Relaxed surfaces of MgMoO4 (C2/m)

Miller indices refer to the conventional cell with roughly a = 10.2 Å, b = 9.2 Å, c = 7.0 Å, beta = 105.9°. A slab's termination, or an adsorbate's site, needn't be the most stable one. Unless it was free, the lattice is the bulk crystal's, which may come from another functional.

A (110) slab with H added as an adsorbate (HMg8Mo8O32, net moment 1 μB), relaxed in r2SCAN with the first 14 atoms held:
49
Lattice="6.9267 0 0 -1.5399 6.8711 0 0 0 26.5775" pbc="T T F"
O 1.447 0.772 6.188
O 5.153 5.345 6.35
O 0.251 3.597 6.376
O 5.551 1.3 6.497
O 3.094 3.009 6.586
Mg 0.288 5.684 6.618
O 2.308 5.903 6.566
Mg 5.113 3.273 6.751
Mo 1.499 2.37 6.927
Mo 3.896 6.489 7.017
O 1.242 2.166 8.646
O 0.414 5.826 8.602
O 4.805 3.437 8.72
O 4.138 6.467 8.744
Mo 0.714 5.832 10.314
Mo 4.596 3.065 10.404
O 5.87 1.827 10.722
Mg 1 2.181 10.7
O 3.037 2.349 10.675
O 2.295 6.429 10.691
Mg 4.307 6.635 10.764
O 0.603 4.169 10.882
O 1.023 0.082 11.091
O 4.606 4.658 11.245
O 0.769 2.234 12.853
O 4.343 6.811 12.993
O 4.774 2.721 13.214
O -0.498 5.067 13.349
Mg 1.056 0.261 13.369
O 3.063 0.481 13.39
O 2.338 4.559 13.368
Mg 4.376 4.708 13.356
Mo 0.786 3.841 13.665
Mo 4.648 1.058 13.773
O 1.213 0.326 15.387
O 0.605 3.513 15.366
O 4.12 4.697 15.393
O 4.925 1.044 15.49
Mo 1.657 0.498 17.087
Mo 3.901 4.484 17.109
Mg 0.32 3.584 17.341
Mg 5.221 1.182 17.472
O 2.309 3.871 17.494
O 3.228 1.007 17.721
O 5.168 3.307 17.665
O 0.287 1.602 17.756
O -0.106 5.554 17.876
O 4.082 6.065 17.883
H -0.909 5.6 18.417

A (110) slab with H added as an adsorbate (HMg8Mo8O32, net moment 1 μB), relaxed in r2SCAN with the first 14 atoms held:
49
Lattice="6.9267 0 0 -1.5399 6.8711 0 0 0 26.5775" pbc="T T F"
O 1.447 0.772 6.188
O 5.153 5.345 6.35
O 0.251 3.597 6.376
O 5.551 1.3 6.497
O 3.094 3.009 6.586
Mg 0.288 5.684 6.618
O 2.308 5.903 6.566
Mg 5.113 3.273 6.751
Mo 1.499 2.37 6.927
Mo 3.896 6.489 7.017
O 1.242 2.166 8.646
O 0.414 5.826 8.602
O 4.805 3.437 8.72
O 4.138 6.467 8.744
Mo 0.711 5.846 10.314
Mo 4.605 3.067 10.406
O 5.873 1.826 10.727
Mg 1.003 2.192 10.699
O 3.037 2.373 10.68
O 2.293 6.451 10.666
Mg 4.303 6.628 10.765
O 0.615 4.185 10.887
O 1.007 0.089 11.091
O 4.662 4.655 11.251
O 0.79 2.277 12.859
O 4.307 6.797 13.008
O 4.716 2.662 13.222
O 2.447 4.618 13.198
Mg 0.971 0.277 13.337
O 2.957 0.44 13.298
Mg 4.461 4.674 13.367
O -0.432 5.056 13.432
Mo 0.936 3.889 13.64
Mo 4.533 0.997 13.747
O 1.051 3.592 15.348
O 0.842 0.447 15.367
O 4.309 4.634 15.418
O 4.628 0.954 15.475
Mo 0.871 0.273 17.089
Mo 4.407 4.634 17.154
Mg 0.977 3.977 17.281
Mg 4.376 0.953 17.439
O -0.577 5.173 17.429
O 4.808 2.952 17.664
O 2.722 4.693 17.707
O 4.436 6.629 17.73
O 2.55 0.505 17.766
O 0.496 2.14 17.856
H -0.46 2.281 17.987

A (110) slab with H added as an adsorbate (HMg8Mo8O32, net moment 1 μB), relaxed in r2SCAN with the first 14 atoms held:
49
Lattice="6.9267 0 0 -1.5399 6.8711 0 0 0 26.5775" pbc="T T F"
O 1.447 0.772 6.188
O 5.153 5.345 6.35
O 0.251 3.597 6.376
O 5.551 1.3 6.497
O 3.094 3.009 6.586
Mg 0.288 5.684 6.618
O 2.308 5.903 6.566
Mg 5.113 3.273 6.751
Mo 1.499 2.37 6.927
Mo 3.896 6.489 7.017
O 1.242 2.166 8.646
O 0.414 5.826 8.602
O 4.805 3.437 8.72
O 4.138 6.467 8.744
Mo 0.714 5.826 10.314
Mo 4.601 3.061 10.405
O 5.871 1.818 10.714
Mg 1.003 2.179 10.698
O 3.038 2.356 10.676
O 2.296 6.412 10.697
Mg 4.302 6.627 10.767
O 0.605 4.164 10.876
O 1.023 0.075 11.1
O 4.616 4.652 11.251
O 0.78 2.234 12.841
O 4.338 6.801 13.001
O 4.755 2.692 13.201
Mg 1.048 0.248 13.324
O 2.369 4.547 13.322
O 3.054 0.461 13.411
Mg 4.397 4.69 13.361
O -0.479 5.041 13.374
Mo 0.827 3.831 13.671
Mo 4.64 1.041 13.789
O 1.131 0.357 15.333
O 0.721 3.504 15.377
O 4.127 4.688 15.398
O 4.905 1.059 15.51
Mo 1.555 0.32 17.032
Mo 3.997 4.542 17.132
Mg 0.436 3.61 17.36
Mg 5.275 1.256 17.464
O 2.447 3.861 17.626
O 0.386 1.619 17.745
O 5.273 3.359 17.66
O 0.113 5.566 17.703
O 3.189 1.217 17.792
O 4.101 6.158 17.815
H 2.893 2.068 18.162
